Trigonal MgGa4P4S from first principles

This crystal was modelled from CdGa4P4S (R3m; itself a constructed crystal) by replacing Cd by Mg.

How was it computed?
We optimised the atoms and lattice with plane-wave r2SCAN, keeping the symmetry. We then ran the hybrid HSE06 on the result. For comparison we relaxed it with PBEsol.

Computing times, on virtual CPUs of a shared AMD EPYC server
Method | k-points | One run
r2SCAN | 7×7×7 | 1.8 min on 1 CPU
PBEsol | 7×7×7 | 87 s on 1 CPU
r2SCAN+D3(BJ)-ATM | 7×7×7 | 56 s on 1 CPU
RS-DDH | 4×4×4 | 61 s on 2 CPUs
HSE06 | 4×4×4 | 74 s on 2 CPUs
One run is the wall time to compute the 10-atom cell from scratch, at fixed geometry with those k-points, plus any analysis of its bands, orbitals and charges, which differs between methods. One run of RS-DDH leaves out the run for its permittivity. Semilocal runs correct the energies, forces and stresses of HSE06 for a coarse k-mesh, and a single run's time leaves them out.

The formation energy's elemental references include orthorhombic P and the S8 molecule. The HSE06 k-mesh is coarse, which can put its gap about 0.05 eV off.

Where are the atoms?
The crystal is trigonal (R3m). Its primitive cell in JSON:
{"lattice_angstrom": [[-1.9355, 3.3524, 0.0], [1.9355, 3.3524, 0.0], [-1.9355, -1.1175, -16.0095]], "species": ["P", "P", "P", "P", "S", "Ga", "Ga", "Ga", "Ga", "Mg"], "fractional": [[0.9497, 0.1005, 0.1508], [0.7529, 0.4941, 0.7412], [0.5506, 0.8989, 0.3483], [0.1518, 0.6964, 0.5446], [0.3557, 0.2887, 0.933], [0.8026, 0.3947, 0.5921], [0.6002, 0.7996, 0.1994], [0.4041, 0.1919, 0.7878], [0.2015, 0.597, 0.3956], [0.0017, 0.9966, 0.9949]]}

What is known of its stability?
At 0 K, r2SCAN finds no imaginary vibration at the zone centre.

What does the calculation predict?
Property | r2SCAN | HSE06 | PBEsol
Band gap (eV) | 1.64 | 2.10 | 1.27
Formation energy (eV/atom) | −0.707 | n/a | −0.569
Volume per atom (Å³) | 20.78 | n/a | 20.64
Mean static permittivity | 10.5 | n/a | n/a
Harmonic-mean electron mass (m_e) | n/a | n/a | 0.183

In r2SCAN the gap is direct; the valence edge is mainly P p; the conduction edge is mainly Ga s and P s.